Relaxed structures: I41/amd TbPO4(100) on Fd-3m Si(111)

2 cells of TbPO4(100) on 6 of Si(111), with [010] along [1-21]; the film is strained by −3.4% and −4.6% in the plane and +2.3% along its normal. The learned potential PET-MAD placed the film on the substrate, for up to three pairs of terminations. DFT then relaxed up to 6 Å on each side of the interface, with the rest of the substrate held and the rest of the film rigid, and the same atoms of each slab alone.

The interface (6 H, 96 O, 24 P, 96 Si and 24 Tb atoms), relaxed in r2SCAN+rVV10:
246
Lattice="0 6.6516 0 -11.5209 0 0 0 0 60.48" pbc="T T F"
H -11.509 0.006 7.266
H -7.669 0.006 7.266
H -3.829 0.006 7.266
H -9.589 3.332 7.266
H -5.749 3.332 7.266
H -1.909 3.332 7.266
Si -11.512 0.004 8.76
Si -7.672 0.004 8.76
Si -3.832 0.004 8.76
Si -9.592 3.33 8.76
Si -5.752 3.33 8.76
Si -1.911 3.33 8.76
Si -9.593 1.111 9.516
Si -5.753 1.111 9.516
Si -1.913 1.111 9.516
Si -11.513 4.437 9.516
Si -7.673 4.437 9.516
Si -3.833 4.437 9.516
Si -9.591 1.112 11.865
Si -5.751 1.112 11.865
Si -1.911 1.112 11.865
Si -11.512 4.438 11.865
Si -7.671 4.438 11.865
Si -3.831 4.438 11.865
Si -11.511 2.22 12.644
Si -7.671 2.22 12.644
Si -3.831 2.22 12.644
Si -9.591 5.546 12.644
Si -5.751 5.546 12.644
Si -1.911 5.546 12.644
Si -7.681 2.217 14.991
Si -3.84 2.217 14.991
Si 0 2.217 14.991
Si -9.601 5.543 14.991
Si -5.76 5.543 14.991
Si -1.92 5.543 14.991
Si -7.681 0 15.775
Si -3.84 0 15.775
Si 0 0 15.775
Si -9.601 3.326 15.775
Si -5.76 3.326 15.775
Si -1.92 3.326 15.775
Si -7.681 0 18.127
Si -3.84 0 18.127
Si 0 0 18.127
Si -9.601 3.326 18.127
Si -5.76 3.326 18.127
Si -1.92 3.326 18.127
Si -9.601 1.109 18.91
Si -5.76 1.109 18.91
Si -1.92 1.109 18.91
Si -7.681 4.434 18.91
Si -3.84 4.434 18.91
Si 0 4.434 18.91
Si -9.601 1.109 21.262
Si -5.76 1.109 21.262
Si -1.92 1.109 21.262
Si -7.681 4.434 21.262
Si -3.84 4.434 21.262
Si 0 4.434 21.262
Si -7.681 2.217 22.046
Si -3.84 2.217 22.046
Si 0 2.217 22.046
Si -9.601 5.543 22.046
Si -5.76 5.543 22.046
Si -1.92 5.543 22.046
Si -7.681 2.217 24.398
Si -3.84 2.217 24.398
Si 0 2.217 24.398
Si -9.601 5.543 24.398
Si -5.76 5.543 24.398
Si -1.92 5.543 24.398
Si -7.681 0 25.182
Si -3.84 0 25.182
Si 0 0 25.182
Si -9.601 3.326 25.182
Si -5.76 3.326 25.182
Si -1.92 3.326 25.182
Si -7.679 0.014 27.543
Si -9.595 3.306 27.511
Si -5.721 3.33 27.547
Si -1.912 3.342 27.547
Si -0.037 6.65 27.531
Si -3.854 6.629 27.551
Si -7.674 4.422 28.236
Si -9.621 1.089 28.306
Si -1.964 1.123 28.316
Si -11.474 4.435 28.3
Si -5.765 1.125 28.366
Si -3.823 4.43 28.414
Si -11.486 4.371 30.632
Si -7.588 4.481 30.586
Si -1.911 1.028 30.651
Si -9.748 1.091 30.691
Si -5.745 1.011 30.804
Si -3.775 4.499 30.794
Si -7.744 2.199 30.98
Si -3.787 2.228 31.443
Si -9.537 5.495 31.393
Si -0.116 2.215 31.515
Si -1.749 5.521 31.537
Si -5.782 5.471 31.68
O -9.174 5.572 33.174
O -3.835 2.284 33.278
O -9.472 2.578 33.354
O -3.504 5.901 33.514
O -10.967 0.236 34.348
O -7.648 1.21 34.374
O -1.948 3.569 34.389
O -1.888 1.202 34.516
Tb -11.442 2.382 34.482
P -2.843 2.364 34.505
P -10.055 5.692 34.476
Tb -7.117 5.705 34.51
Tb -1.461 5.711 34.489
P -8.606 2.401 34.56
O -10.999 4.521 34.586
Tb -5.726 2.394 34.681
O -7.631 3.575 34.718
O -5.182 4.518 34.795
P -4.281 5.756 34.78
O -5.268 0.265 34.938
O -3.715 2.39 35.747
O -9.103 5.773 35.654
O -9.484 2.256 35.803
O -3.286 5.694 35.932
O -0.449 2.344 36.844
O -6.198 2.325 36.876
O -6.68 5.655 36.871
O -0.865 5.695 36.851
O -10.541 0.207 38.105
O -4.803 0.206 38.086
O -8.043 1.143 38.113
O -2.283 1.153 38.103
Tb -10.001 2.338 38.08
P -7.102 2.336 38.108
Tb -4.225 2.338 38.103
P -1.331 2.343 38.087
O -8.046 3.529 38.092
O -2.282 3.534 38.098
O -10.545 4.476 38.062
O -4.798 4.468 38.077
P -11.499 5.671 38.08
Tb -8.602 5.665 38.091
P -5.747 5.661 38.08
Tb -2.831 5.668 38.13
O -6.192 2.343 39.324
O -0.432 2.343 39.324
O -6.628 5.659 39.324
O -0.868 5.659 39.324
O -9.509 2.34 40.396
O -3.749 2.34 40.396
O -9.072 5.662 40.395
O -3.311 5.662 40.395
O -10.935 0.2 41.616
O -5.175 0.2 41.616
O -7.645 1.151 41.616
O -1.884 1.151 41.616
Tb -11.462 2.338 41.62
P -8.6 2.338 41.621
Tb -5.702 2.338 41.62
P -2.839 2.338 41.621
O -7.646 3.526 41.624
O -1.886 3.526 41.624
O -10.935 4.477 41.624
O -5.175 4.477 41.624
P -9.98 5.664 41.62
Tb -7.118 5.664 41.62
P -4.22 5.664 41.62
Tb -1.358 5.664 41.62
O -9.508 2.333 42.845
O -3.748 2.333 42.845
O -9.072 5.668 42.845
O -3.312 5.668 42.845
O -6.191 2.336 43.916
O -0.431 2.336 43.916
O -6.629 5.666 43.917
O -0.868 5.666 43.917
O -10.526 0.2 45.145
O -4.766 0.2 45.145
O -8.055 1.152 45.145
O -2.295 1.152 45.145
Tb -9.998 2.338 45.141
P -7.1 2.338 45.141
Tb -4.238 2.338 45.141
P -1.339 2.338 45.141
O -8.055 3.525 45.137
O -2.294 3.525 45.137
O -10.525 4.476 45.137
O -4.764 4.476 45.137
P -11.48 5.664 45.142
Tb -8.582 5.664 45.141
P -5.72 5.664 45.142
Tb -2.822 5.664 45.141
O -6.192 2.343 46.366
O -0.432 2.343 46.366
O -6.628 5.659 46.367
O -0.868 5.659 46.367
O -9.509 2.34 47.438
O -3.749 2.34 47.438
O -9.072 5.662 47.437
O -3.311 5.662 47.437
O -10.92 0.207 48.648
O -5.16 0.207 48.648
O -7.66 1.144 48.65
O -1.899 1.144 48.65
Tb -11.478 2.339 48.67
P -8.604 2.337 48.659
Tb -5.718 2.339 48.67
P -2.844 2.337 48.659
O -7.662 3.533 48.66
O -1.901 3.533 48.66
O -10.92 4.47 48.659
O -5.159 4.47 48.659
P -9.976 5.665 48.658
Tb -7.103 5.664 48.669
P -4.216 5.665 48.658
Tb -1.342 5.664 48.669
O -9.511 2.332 49.887
O -3.75 2.332 49.887
O -9.071 5.67 49.886
O -3.311 5.67 49.886
O -6.277 2.334 50.938
O -0.517 2.334 50.938
O -6.543 5.669 50.937
O -0.783 5.669 50.937
Tb -10.052 2.338 52.101
Tb -4.292 2.338 52.101
Tb -8.53 5.665 52.099
Tb -2.769 5.665 52.099
O -10.491 0.188 52.277
O -4.73 0.188 52.277
O -8.091 1.164 52.277
O -2.331 1.164 52.277
P -7.099 2.338 52.255
P -1.338 2.338 52.255
O -8.09 3.514 52.265
O -2.329 3.514 52.265
O -10.49 4.489 52.266
O -4.729 4.489 52.266
P -11.482 5.664 52.254
P -5.722 5.664 52.254
O -6.124 2.344 53.396
O -0.363 2.344 53.396
O -6.697 5.659 53.395
O -0.937 5.659 53.395

The strained slab of I41/amd TbPO4(100) alone (96 O, 24 P and 24 Tb atoms), relaxed in r2SCAN+rVV10:
144
Lattice="0 6.6516 0 -11.5209 0 0 0 0 33.6" pbc="T T F"
O -8.939 2.291 6.763
O -3.179 2.291 6.763
O -8.367 5.614 6.763
O -2.606 5.613 6.763
O -10.326 0.139 7.887
O -4.566 0.139 7.885
O -6.979 1.113 7.886
O -1.219 1.114 7.885
P -7.969 2.289 7.906
P -2.208 2.289 7.906
O -6.98 3.465 7.89
O -1.219 3.465 7.892
O -10.326 4.439 7.89
O -4.566 4.439 7.891
P -9.337 5.615 7.906
P -3.577 5.615 7.906
Tb -10.779 2.289 8.063
Tb -5.019 2.289 8.063
Tb -6.527 5.615 8.063
Tb -0.766 5.615 8.063
O -8.782 2.287 9.229
O -3.021 2.285 9.229
O -8.524 5.617 9.228
O -2.764 5.618 9.228
O -11.309 2.286 10.284
O -5.549 2.286 10.284
O -5.997 5.617 10.284
O -0.236 5.617 10.284
O -9.915 0.159 11.521
O -4.154 0.159 11.522
O -7.391 1.092 11.521
O -1.631 1.092 11.522
Tb -9.338 2.288 11.505
P -6.451 2.289 11.517
Tb -3.578 2.288 11.506
P -0.691 2.289 11.517
O -7.392 3.485 11.514
O -1.632 3.485 11.514
O -9.913 4.418 11.514
O -4.153 4.418 11.513
P -10.855 5.614 11.517
Tb -7.967 5.614 11.505
P -5.094 5.614 11.517
Tb -2.207 5.614 11.505
O -11.315 2.293 12.742
O -5.554 2.293 12.742
O -5.991 5.609 12.743
O -0.23 5.609 12.743
O -8.872 2.291 13.815
O -3.111 2.291 13.815
O -8.434 5.612 13.814
O -2.674 5.612 13.814
O -10.298 0.15 15.035
O -4.537 0.15 15.035
O -7.007 1.101 15.035
O -1.247 1.101 15.035
Tb -10.825 2.289 15.039
P -7.962 2.288 15.039
Tb -5.064 2.289 15.039
P -2.202 2.288 15.039
O -7.009 3.476 15.043
O -1.248 3.476 15.043
O -10.298 4.428 15.043
O -4.537 4.428 15.043
P -9.343 5.615 15.039
Tb -6.481 5.614 15.039
P -3.582 5.615 15.039
Tb -0.72 5.614 15.039
O -8.871 2.283 16.264
O -3.11 2.283 16.264
O -8.435 5.619 16.264
O -2.674 5.619 16.264
O -11.315 2.286 17.335
O -5.554 2.286 17.335
O -5.991 5.616 17.336
O -0.231 5.616 17.336
O -9.889 0.151 18.564
O -4.128 0.151 18.564
O -7.418 1.102 18.564
O -1.657 1.102 18.564
Tb -9.361 2.288 18.56
P -6.463 2.289 18.56
Tb -3.601 2.288 18.56
P -0.702 2.289 18.56
O -7.418 3.476 18.556
O -1.657 3.476 18.556
O -9.887 4.427 18.556
O -4.127 4.427 18.556
P -10.843 5.614 18.561
Tb -7.945 5.615 18.56
P -5.082 5.614 18.561
Tb -2.184 5.615 18.56
O -11.315 2.293 19.785
O -5.554 2.293 19.785
O -5.991 5.609 19.785
O -0.23 5.609 19.785
O -8.872 2.291 20.857
O -3.111 2.291 20.857
O -8.434 5.612 20.856
O -2.674 5.612 20.856
O -10.283 0.157 22.067
O -4.522 0.157 22.067
O -7.022 1.094 22.069
O -1.262 1.094 22.069
Tb -10.841 2.289 22.088
P -7.967 2.288 22.078
Tb -5.08 2.289 22.088
P -2.207 2.288 22.078
O -7.025 3.483 22.079
O -1.264 3.483 22.079
O -10.282 4.421 22.078
O -4.522 4.421 22.078
P -9.339 5.615 22.077
Tb -6.465 5.615 22.088
P -3.578 5.615 22.077
Tb -0.705 5.615 22.088
O -8.873 2.282 23.306
O -3.113 2.282 23.306
O -8.434 5.62 23.305
O -2.673 5.62 23.305
O -11.4 2.284 24.357
O -5.64 2.284 24.357
O -5.906 5.619 24.356
O -0.145 5.619 24.356
Tb -9.415 2.289 25.52
Tb -3.654 2.289 25.52
Tb -7.892 5.616 25.518
Tb -2.132 5.616 25.518
O -9.853 0.139 25.696
O -4.093 0.139 25.696
O -7.454 1.114 25.696
O -1.693 1.114 25.696
P -6.461 2.289 25.674
P -0.701 2.289 25.674
O -7.452 3.465 25.684
O -1.692 3.465 25.684
O -9.852 4.439 25.685
O -4.092 4.439 25.685
P -10.845 5.615 25.673
P -5.085 5.615 25.673
O -11.247 2.294 26.814
O -5.486 2.294 26.814
O -6.06 5.609 26.813
O -0.3 5.609 26.813
